Relaxed structures from a DFT study of a Ti vacancy in a stack of orthorhombic Hf0.5Zr0.5O2 between TiN(111) electrodes

They can include metastable forms and reference structures, such as a clean host or a free molecule. Learned potentials proposed many of the starting structures, and made any amorphous part.

A periodic cell (Hf36N60O144Ti79Zr36, net moment 1 μB), relaxed in r2SCAN:
355
Lattice="15.1531 0 0 0 10.5307 0 -2.4378 1.1262 24.9902" pbc="T T T"
Ti 8.75 0.129 0.007
Ti 11.78 0.067 0.001
Ti 1.106 2.735 0.039
Ti 10.161 2.748 0.022
Ti 4.09 2.826 0.022
Ti 1.093 8.006 0.045
Ti 4.102 8.099 0.018
Ti 10.241 8.068 0.006
Ti 2.667 0.146 0.077
Ti 2.657 5.415 0.073
N 10.224 6.278 1.012
N 1.117 0.999 1.138
N 10.255 1.006 1.089
N 13.254 1.034 1.095
N 4.153 1.06 1.125
N 7.184 1.061 1.052
N 11.726 3.645 1.079
N 2.606 3.654 1.138
N 5.645 3.702 1.075
N 8.695 3.676 1.068
N 14.742 3.65 1.1
N 1.116 6.274 1.142
N 4.145 6.323 1.126
N 7.178 6.327 1.073
N 13.239 6.281 1.083
N 8.697 8.918 1.077
N 11.744 8.896 1.106
N 14.754 8.917 1.132
N 5.655 8.959 1.102
N 2.603 8.918 1.15
Ti 8.699 7.163 2.247
Ti 2.617 1.928 2.345
Ti 5.66 1.935 2.272
Ti 8.687 1.908 2.27
Ti 11.742 1.913 2.295
Ti 14.748 1.888 2.313
Ti 1.127 4.54 2.318
Ti 4.145 4.548 2.317
Ti 7.179 4.532 2.255
Ti 13.245 4.517 2.296
Ti 10.219 4.568 2.264
Ti 14.744 7.144 2.337
Ti 2.619 7.185 2.345
Ti 5.662 7.199 2.268
Ti 11.728 7.176 2.295
Ti 1.104 9.802 2.332
Ti 4.156 9.816 2.325
Ti 7.181 9.798 2.27
Ti 10.216 9.822 2.298
Ti 13.249 9.777 2.303
N 5.662 0.171 3.517
N 11.734 0.164 3.527
N 7.165 2.785 3.489
N 10.214 2.786 3.515
N 13.241 2.784 3.544
N 5.666 5.435 3.517
N 8.709 5.418 3.497
N 11.726 5.414 3.526
N 10.225 8.035 3.524
N 7.197 8.053 3.508
N 8.709 10.683 3.513
N 1.125 2.77 3.563
N 4.138 2.785 3.556
N 2.623 5.412 3.574
N 14.75 5.41 3.56
N 1.1 8.046 3.583
N 4.141 8.048 3.556
N 13.23 8.04 3.563
N 2.619 10.674 3.575
N 14.749 10.68 3.571
Ti 7.193 1 4.715
Ti -0.359 3.64 4.717
Ti 8.668 3.635 4.68
Ti 7.206 6.284 4.709
Ti 8.731 8.919 4.73
Ti 1.12 1.003 4.85
Ti 4.135 1.019 4.792
Ti 10.219 1.046 4.775
Ti 13.22 1.018 4.8
Ti 2.646 3.678 4.832
Ti 5.647 3.653 4.76
Ti 11.693 3.708 4.818
Ti 1.112 6.279 4.845
Ti 4.136 6.283 4.803
Ti 10.263 6.272 4.838
Ti 13.168 6.262 4.833
Ti -0.421 8.926 4.805
Ti 2.634 8.925 4.83
Ti 5.674 8.925 4.765
Ti 11.718 8.981 4.78
N 5.704 1.918 5.937
N 8.695 1.897 5.924
N 10.178 4.494 5.938
N 13.255 4.527 5.933
N 7.206 4.555 5.881
N 5.681 7.182 5.934
N 8.72 7.151 5.948
N 7.193 9.836 5.91
N -0.424 1.907 5.999
N 2.647 1.872 6.021
N 11.719 1.954 5.978
N 1.109 4.542 6.003
N 4.162 4.518 5.998
N 2.631 7.141 6.005
N -0.455 7.154 6.015
N 11.719 7.208 5.978
N 1.093 9.801 6.015
N 4.166 9.79 5.964
N 10.206 9.78 5.954
N 13.175 9.834 6.018
Ti 7.232 2.842 7.016
Ti 13.266 2.871 7.043
Ti 5.73 5.409 7.006
Ti 8.723 5.354 7.047
Ti 7.205 8.087 6.999
Ti 5.652 10.715 7.028
Ti 1.092 2.807 7.136
Ti 4.219 2.766 7.148
Ti 10.198 2.783 7.093
Ti -0.48 5.368 7.082
Ti 10.247 8.005 7.111
Ti 4.204 8.071 7.122
Ti 13.214 8.083 7.101
Ti -0.489 10.673 7.135
Ti 8.698 10.665 7.053
Ti 11.625 10.758 7.103
Ti 2.667 5.353 7.195
Ti 1.081 8.063 7.153
Ti 2.68 10.585 7.191
O 5.83 8.992 8.136
O 5.849 3.656 8.196
O 7.141 6.345 8.158
O 1.216 1.105 8.349
O -0.626 3.556 8.446
O 8.68 3.599 8.423
O 1.168 6.378 8.369
O 4.239 0.927 8.486
O 9.941 1.021 8.486
O -0.593 8.762 8.467
O 8.72 8.821 8.45
O 9.783 6.259 8.598
Zr 2.678 2.279 9.54
Zr 10.365 4.469 9.577
Zr 0.697 4.742 9.586
Zr 2.626 7.553 9.57
Zr 10.459 9.773 9.569
Zr 0.709 9.994 9.583
Zr 8.081 1.849 9.716
Zr 13.11 1.77 9.798
Zr 4.938 4.447 9.828
Zr 8.117 7.099 9.765
Zr 4.846 9.656 9.789
Zr 13.15 7.167 9.881
O 6.657 0.601 10.611
O 6.659 3.176 10.736
O 11.741 3.25 10.664
O 6.665 5.846 10.705
O 11.739 5.862 10.668
O 6.603 8.46 10.715
O 11.705 0.615 10.817
O 11.732 8.529 10.754
O 1.777 0.741 11.002
O 1.393 3.297 10.967
O 1.766 5.993 11.032
O 1.337 8.569 11.021
O 9.166 0.54 11.096
O 4.013 2.929 11.144
O 9.232 3.188 11.054
O -0.81 5.638 11.059
O -0.816 10.867 11.07
O 9.177 5.796 11.15
O 9.181 8.402 11.165
O 3.949 8.178 11.262
O -1.098 2.862 11.405
O -1.115 8.149 11.509
O 4.397 5.439 11.644
O 4.381 10.721 11.59
Hf 7.735 9.757 11.936
Hf 5.531 1.815 12.003
Hf 10.567 1.877 12.038
Hf 12.906 4.45 12
Hf 7.739 4.493 11.98
Hf 5.515 7.101 12.02
Hf 10.596 7.13 12.039
Hf 12.899 9.755 12.082
Hf 0.478 1.819 12.19
Hf 2.711 4.468 12.168
Hf 0.485 7.084 12.23
Hf 2.707 9.728 12.159
O 6.89 0.682 13.239
O 11.906 5.916 13.247
O 11.887 0.666 13.318
O 6.459 3.314 13.268
O 11.522 3.302 13.259
O 6.895 5.948 13.277
O 6.46 8.585 13.262
O 11.507 8.564 13.301
O 1.427 3.196 13.464
O 1.774 5.824 13.502
O 1.423 8.465 13.501
O 1.767 11.1 13.486
O 8.863 4.004 13.733
O 9.52 1.39 13.781
O -1.258 4.005 13.843
O 9.546 6.658 13.8
O 8.837 9.292 13.758
O -0.618 1.307 13.9
O 4.529 1.425 13.905
O 3.774 3.971 13.931
O -0.608 6.575 13.938
O 4.534 6.699 13.939
O -1.275 9.287 13.911
O 3.77 9.251 13.947
Zr 12.889 2.239 14.612
Zr 7.832 2.255 14.57
Zr 5.455 4.889 14.567
Zr 10.514 4.87 14.573
Zr 7.839 7.527 14.564
Zr 12.895 7.513 14.623
Zr 5.454 10.149 14.559
Zr 10.491 10.131 14.595
Zr 2.834 2.191 14.722
Zr 2.834 7.461 14.741
Zr 0.389 4.813 14.757
Zr 0.407 10.092 14.759
O 6.861 0.864 15.854
O 11.878 0.874 15.895
O 6.486 3.51 15.85
O 11.52 3.503 15.861
O 6.871 6.126 15.864
O 11.881 6.132 15.863
O 6.479 8.77 15.851
O 11.514 8.769 15.88
O 1.764 0.882 16.011
O 1.431 3.502 16.03
O 1.763 6.146 16.021
O 1.425 8.772 16.049
O 8.876 2.836 16.34
O 8.874 8.102 16.343
O -1.224 2.827 16.392
O 4.441 5.447 16.366
O 9.499 5.447 16.361
O -1.239 8.081 16.422
O 4.441 10.715 16.364
O 9.485 10.723 16.372
O 3.827 2.826 16.452
O -0.624 5.455 16.494
O 3.824 8.094 16.465
O -0.625 10.727 16.492
Hf 5.502 1.909 17.108
Hf 10.513 1.916 17.138
Hf 7.835 4.539 17.132
Hf 5.504 7.172 17.104
Hf 10.519 7.182 17.12
Hf 7.822 9.807 17.132
Hf 12.86 4.535 17.162
Hf 2.805 4.557 17.222
Hf 2.81 9.822 17.227
Hf 12.857 9.806 17.171
Hf 0.416 1.914 17.263
Hf 0.416 7.179 17.272
O 6.504 3.244 18.407
O 11.507 3.281 18.428
O 6.829 5.887 18.433
O 11.858 5.913 18.429
O 6.489 8.515 18.422
O 11.501 8.539 18.432
O 6.825 11.155 18.443
O 1.742 5.828 18.527
O 1.743 11.099 18.518
O 11.849 11.173 18.454
O 1.438 3.202 18.589
O 1.441 8.467 18.599
O 4.436 1.357 18.79
O 4.434 6.625 18.779
O 9.471 1.397 18.88
O -1.265 3.992 18.906
O 3.828 3.97 18.922
O 8.839 4.006 18.922
O 9.472 6.644 18.856
O 3.824 9.243 18.935
O -1.266 9.264 18.915
O 8.834 9.277 18.891
O -0.626 1.362 19.008
O -0.624 6.626 19.016
Zr 7.833 2.235 19.746
Zr 12.86 2.255 19.722
Zr 5.451 4.876 19.672
Zr 10.481 4.905 19.694
Zr 7.838 7.483 19.706
Zr 12.857 7.527 19.719
Zr 5.441 10.155 19.691
Zr 10.465 10.158 19.71
Zr 2.874 2.173 19.777
Zr 0.377 4.82 19.794
Zr 2.889 7.435 19.783
Zr 0.383 10.085 19.789
O 1.696 0.956 21.041
O 6.43 3.556 21.005
O 11.41 3.551 21.055
O 4.195 5.783 21.114
O 1.702 6.22 21.056
O 6.765 6.157 21.101
O 11.877 6.181 21.058
O 6.422 8.793 21.064
O 11.437 8.825 21.056
O 4.179 11.045 21.132
O 6.735 11.435 21.106
O 11.898 11.451 21.087
O 1.406 3.596 21.238
O 1.396 8.858 21.243
O 8.921 8.208 21.333
O -1.266 2.982 21.406
O 3.87 3.095 21.421
O 9.399 5.629 21.374
O -1.26 8.244 21.409
O 3.862 8.343 21.435
O 9.412 10.918 21.366
O 8.846 2.932 21.476
O -0.723 5.525 21.489
O -0.71 10.791 21.489
Hf 7.889 9.805 22.123
Hf 0.275 1.941 22.174
Hf 5.325 2.001 22.225
Hf 7.877 4.623 22.172
Hf 2.848 4.739 22.232
Hf 0.267 7.194 22.187
Hf 5.346 7.23 22.225
Hf 2.83 9.969 22.223
Hf 10.486 2.015 22.271
Hf 12.785 4.643 22.279
Hf 10.468 7.265 22.281
Hf 12.806 9.896 22.267
O 12.198 3.029 23.62
O 11.078 5.647 23.588
O 4.619 5.674 23.61
O 12.222 8.297 23.624
O 10.982 10.935 23.621
O 4.75 11.047 23.645
O 6.358 3.04 23.668
O 1.637 5.739 23.671
O 1.631 11.013 23.658
O 7.777 10.987 23.777
O 0.208 3.041 23.854
O 0.219 8.316 23.86
Ti 10.783 3.92 24.919
Ti 4.73 3.998 24.914
Ti 9.324 6.488 24.932
Ti 6.204 6.56 24.934
Ti 10.845 9.194 24.941
Ti 4.694 9.268 24.923
Ti 3.218 1.278 24.982
Ti 12.33 1.281 24.967
Ti 3.235 6.578 24.969
Ti 12.345 6.553 24.956

A periodic cell (Hf36N60O144Ti79Zr36, net moment 0.2 μB), relaxed in r2SCAN:
355
Lattice="15.1531 0 0 0 10.5307 0 -2.4378 1.1262 24.9902" pbc="T T T"
Ti 8.759 0.157 -0.002
Ti 1.108 2.761 0.03
Ti 10.163 2.773 0.015
Ti 4.094 2.853 0.016
Ti 1.108 8.034 0.031
Ti 4.109 8.117 0.008
Ti 10.243 8.098 0.001
Ti 2.683 0.179 0.074
Ti 2.673 5.441 0.066
N 7.192 1.092 1.048
N 10.226 6.307 1
N 1.124 1.03 1.129
N 10.258 1.032 1.085
N 4.163 1.087 1.119
N 13.261 1.062 1.085
N 2.611 3.681 1.131
N 5.656 3.728 1.072
N 8.701 3.704 1.064
N 11.73 3.674 1.063
N 14.748 3.677 1.088
N 1.123 6.299 1.128
N 4.153 6.348 1.118
N 13.244 6.306 1.064
N 7.182 6.352 1.064
N 2.615 8.947 1.137
N 8.7 8.949 1.07
N 11.749 8.927 1.093
N 14.762 8.948 1.112
N 5.664 8.988 1.092
Ti 10.223 4.593 2.245
Ti 8.696 7.198 2.228
Ti 8.695 1.941 2.27
Ti 11.747 1.936 2.269
Ti 14.751 1.924 2.302
Ti 2.632 1.953 2.329
Ti 5.663 1.957 2.262
Ti 1.127 4.564 2.31
Ti 4.154 4.58 2.318
Ti 7.192 4.562 2.259
Ti 13.252 4.552 2.268
Ti 2.63 7.214 2.333
Ti 5.665 7.228 2.26
Ti 11.739 7.202 2.264
Ti 14.753 7.185 2.309
Ti 1.113 9.833 2.318
Ti 4.167 9.846 2.317
Ti 7.19 9.835 2.266
Ti 10.219 9.847 2.296
Ti 13.254 9.809 2.289
N 5.673 0.203 3.514
N 8.713 0.189 3.507
N 11.739 0.183 3.527
N 14.755 0.186 3.549
N 4.148 2.816 3.55
N 7.189 2.821 3.498
N 10.226 2.817 3.513
N 13.242 2.816 3.531
N 8.712 5.45 3.49
N 11.731 5.445 3.511
N 14.752 5.449 3.542
N 5.668 5.462 3.511
N 4.15 8.075 3.545
N 7.193 8.086 3.498
N 10.22 8.071 3.505
N 13.238 8.078 3.54
N 2.633 0.175 3.559
N 1.121 2.811 3.553
N 2.632 5.441 3.563
N 1.114 8.079 3.561
Ti 7.202 1.039 4.716
Ti 8.712 3.696 4.726
Ti 7.194 6.323 4.704
Ti 10.209 6.341 4.75
Ti 8.706 8.957 4.721
Ti 13.225 1.045 4.788
Ti 1.128 1.054 4.81
Ti 4.147 1.055 4.78
Ti 10.225 1.076 4.764
Ti -0.391 3.685 4.754
Ti 2.641 3.71 4.82
Ti 5.663 3.674 4.751
Ti 11.724 3.693 4.78
Ti 1.141 6.327 4.805
Ti 4.139 6.308 4.803
Ti 13.212 6.32 4.779
Ti -0.392 8.965 4.781
Ti 2.655 8.96 4.809
Ti 5.667 8.957 4.757
Ti 11.719 8.961 4.79
N 5.708 1.947 5.937
N 8.715 1.926 5.928
N 7.192 4.575 5.871
N 5.672 7.212 5.936
N 8.685 7.187 5.927
N 11.714 7.265 5.949
N 10.202 9.832 5.941
N 7.187 9.873 5.914
N -0.408 1.948 5.968
N 2.656 1.906 5.997
N 11.736 1.961 5.964
N 4.168 4.545 5.995
N 10.214 4.548 5.957
N 1.128 4.569 5.99
N 13.242 4.589 5.954
N -0.429 7.229 5.973
N 2.642 7.167 5.99
N 1.112 9.841 5.987
N 4.175 9.818 5.957
N 13.195 9.853 5.995
Ti 7.237 2.86 7.015
Ti 5.741 5.428 7.003
Ti -0.383 5.455 7.039
Ti 7.186 8.126 6.999
Ti 5.648 10.744 7.035
Ti 1.106 2.816 7.113
Ti 4.216 2.8 7.139
Ti 10.228 2.758 7.129
Ti 13.296 2.861 7.073
Ti 8.659 5.415 7.052
Ti 1.101 8.09 7.129
Ti 4.188 8.092 7.13
Ti 10.169 8.083 7.07
Ti 13.272 8.182 7.136
Ti -0.456 10.738 7.103
Ti 8.701 10.706 7.056
Ti 11.638 10.785 7.113
Ti 2.662 5.386 7.197
Zr 11.677 5.538 7.24
Ti 2.688 10.635 7.151
O 5.803 9.019 8.143
O 5.854 3.678 8.195
O 7.142 6.365 8.168
O 1.221 1.125 8.324
O -0.485 8.916 8.29
O -0.543 3.624 8.413
O 1.057 6.375 8.379
O 4.23 0.943 8.489
O 9.939 1.02 8.504
O 8.691 3.597 8.458
O 8.711 8.83 8.46
O 9.915 6.259 8.562
Zr 2.676 2.269 9.532
Zr 2.559 7.551 9.599
Zr 10.446 9.73 9.647
Zr 0.708 10 9.576
Zr 8.05 1.828 9.735
Zr 0.639 4.788 9.68
Zr 13.09 1.619 9.836
Zr 10.329 4.428 9.797
Zr 8.095 7.105 9.794
Zr 4.801 9.647 9.808
Zr 4.974 4.435 9.854
O 6.621 0.579 10.613
O 11.69 3.087 10.658
O 6.635 3.164 10.739
O 6.634 5.839 10.709
O 6.572 8.435 10.714
O 11.671 0.536 10.823
O 11.678 5.642 10.803
O 11.669 8.526 10.771
O 1.399 3.296 10.945
O 1.736 0.738 10.999
O 1.812 6.005 11.022
O 1.146 8.521 11.032
O 4.009 2.927 11.112
O 9.171 3.127 11.134
O 9.138 5.767 11.1
O -0.852 10.701 11.08
O 9.141 11.027 11.078
O 9.151 8.358 11.174
O 3.897 8.152 11.263
O 14.014 2.739 11.38
O -0.615 5.379 11.36
O 4.382 5.414 11.645
O 4.317 10.711 11.587
Hf 5.499 1.781 12.014
Hf 12.891 4.42 11.989
Hf 7.712 4.474 12.018
Hf 5.479 7.085 12.04
Hf 10.729 7.092 11.955
Hf 7.72 9.72 11.956
Hf 10.569 1.812 12.065
Hf 12.847 9.627 12.107
Hf 0.462 1.811 12.205
Hf 2.688 4.473 12.193
O 13.727 7.851 12.206
Hf 2.631 9.684 12.151
Hf 0.368 7.011 12.287
O 6.866 0.653 13.23
O 11.877 0.632 13.306
O 6.438 3.285 13.268
O 11.501 3.27 13.26
O 6.862 5.924 13.278
O 11.944 5.898 13.292
O 6.443 8.549 13.261
O 11.404 8.557 13.335
O 1.427 3.172 13.451
O 1.764 5.799 13.502
O 1.381 8.465 13.505
O 1.764 11.085 13.48
O 9.538 6.609 13.749
O 9.505 1.348 13.797
O 8.84 3.984 13.756
O 8.794 9.281 13.779
O -0.595 1.317 13.923
O 4.524 1.397 13.911
O 3.764 3.947 13.934
O -1.283 3.975 13.895
O 4.504 6.667 13.949
O 3.753 9.224 13.922
O 13.767 9.399 14.147
O -0.476 6.564 14.208
Zr 7.878 7.49 14.549
Zr 12.937 7.51 14.54
Zr 7.83 2.23 14.572
Zr 12.878 2.21 14.61
Zr 5.443 4.865 14.584
Zr 10.532 4.869 14.558
Zr 5.438 10.105 14.564
Zr 10.494 10.081 14.602
Zr 2.829 2.157 14.723
Zr 2.79 7.445 14.731
Zr 0.378 4.761 14.787
Zr 0.397 10.083 14.78
O 6.861 0.831 15.846
O 6.487 3.482 15.845
O 6.476 8.741 15.848
O 11.881 0.83 15.887
O 11.51 3.463 15.856
O 6.879 6.1 15.855
O 11.917 6.096 15.854
O 11.51 8.716 15.881
O 1.774 0.846 16.013
O 1.445 3.448 16.035
O 1.804 6.096 16.035
O 1.418 8.73 16.046
O 8.881 8.074 16.339
O -1.238 2.783 16.418
O 8.867 2.805 16.354
O 4.47 5.408 16.398
O 9.516 5.431 16.355
O 4.444 10.686 16.373
O 9.495 10.695 16.397
O 3.834 2.799 16.452
O -1.263 8.024 16.506
O 3.822 8.069 16.453
O -0.564 5.366 16.598
O -0.586 10.7 16.563
Hf 5.51 1.887 17.1
Hf 10.524 1.892 17.125
Hf 7.844 4.524 17.113
Hf 5.51 7.157 17.089
Hf 10.557 7.16 17.095
Hf 7.824 9.78 17.117
Hf 12.869 9.764 17.143
Hf 2.807 4.531 17.224
Hf 12.856 4.513 17.151
Hf 2.802 9.789 17.223
Hf 0.421 1.895 17.268
Hf 0.413 7.14 17.259
O 6.505 3.239 18.394
O 11.5 3.278 18.421
O 6.849 5.883 18.42
O 11.874 5.91 18.422
O 6.49 8.505 18.416
O 11.495 8.537 18.429
O 6.841 11.146 18.431
O 11.87 11.169 18.442
O 1.77 5.82 18.543
O 1.766 11.096 18.522
O 1.442 3.2 18.59
O 1.438 8.459 18.586
O 4.459 1.351 18.804
O 4.456 6.624 18.791
O 9.492 1.391 18.891
O -1.286 3.989 18.938
O 3.832 3.955 18.936
O 8.837 4 18.922
O 9.492 6.636 18.855
O 3.824 9.23 18.938
O -1.286 9.274 18.949
O 8.83 9.268 18.899
O -0.597 1.371 19.043
O -0.593 6.628 19.052
Zr 5.465 4.872 19.648
Zr 7.837 2.226 19.717
Zr 12.863 2.247 19.707
Zr 10.489 4.896 19.674
Zr 7.852 7.472 19.686
Zr 12.866 7.523 19.7
Zr 5.451 10.141 19.674
Zr 10.48 10.149 19.683
Zr 2.88 2.161 19.767
Zr 0.378 4.815 19.781
Zr 2.882 7.421 19.762
Zr 0.385 10.082 19.774
O 6.427 3.541 20.989
O 11.408 3.535 21.049
O 11.887 6.166 21.049
O 11.436 8.809 21.049
O 1.71 11.478 21.042
O 4.215 5.748 21.119
O 6.775 6.144 21.089
O 1.715 6.211 21.061
O 6.419 8.784 21.063
O 4.201 11.012 21.141
O 6.749 11.423 21.089
O 11.908 11.435 21.081
O 1.406 3.588 21.233
O 1.394 8.849 21.229
O 8.911 8.187 21.34
O -1.273 2.963 21.417
O 3.857 3.06 21.446
O 9.408 5.609 21.372
O -1.265 8.225 21.416
O 3.848 8.313 21.443
O 9.428 10.895 21.364
O 8.839 2.912 21.469
O -0.705 5.507 21.504
O -0.689 10.776 21.502
Hf 7.894 9.802 22.109
Hf 0.284 1.941 22.163
Hf 5.346 1.99 22.204
Hf 10.484 1.998 22.246
Hf 7.877 4.604 22.152
Hf 2.846 4.728 22.219
Hf 0.276 7.189 22.177
Hf 5.35 7.219 22.2
Hf 12.82 9.881 22.242
Hf 2.825 9.958 22.205
Hf 12.793 4.63 22.258
Hf 10.472 7.252 22.251
O 12.213 3.047 23.625
O 4.631 5.697 23.617
O 11.077 5.664 23.587
O 12.233 8.319 23.626
O 10.974 10.957 23.627
O 6.354 3.059 23.655
O 1.651 5.752 23.669
O 1.65 11.032 23.657
O 4.762 11.077 23.656
O 0.216 3.053 23.845
O 0.229 8.332 23.846
O 7.779 10.998 23.762
Ti 10.79 3.944 24.909
Ti 4.744 4.025 24.917
Ti 9.322 6.514 24.909
Ti 6.207 6.585 24.927
Ti 12.35 6.578 24.945
Ti 10.85 9.211 24.932
Ti 4.698 9.294 24.918
Ti 9.345 1.218 24.986
Ti 3.224 1.308 24.978
Ti 12.332 1.309 24.957
Ti 3.241 6.602 24.961
